Relaxed surfaces of Ba4Ti3O10 (Fmm2)

Miller indices refer to the conventional cell with roughly a = 5.8 Å, b = 29.4 Å, c = 5.8 Å. A slab's termination, or an adsorbate's site, needn't be the most stable one. Unless it was free, the lattice is the bulk crystal's, which may come from another functional.

A (010) slab (4 Ba, 10 O and 3 Ti atoms), relaxed in r2SCAN:
17
Lattice="4.0394 0 0 -0.015 4.0394 0 0 0 27.6718" pbc="T T F"
O 2.079 1.953 7.924
Ba -0.014 4.038 7.974
O 0.078 1.968 9.83
Ti 1.973 2.059 9.814
O 2.057 3.954 9.83
O 2.077 1.956 11.854
Ba -0.011 4.035 11.869
O 0.096 1.963 13.836
Ti 1.955 2.077 13.836
O 2.062 3.936 13.836
O 2.077 1.956 15.818
Ba -0.011 4.035 15.803
O 0.078 1.968 17.842
O 2.057 3.954 17.842
Ti 1.973 2.059 17.858
O 2.079 1.953 19.748
Ba -0.014 4.038 19.698
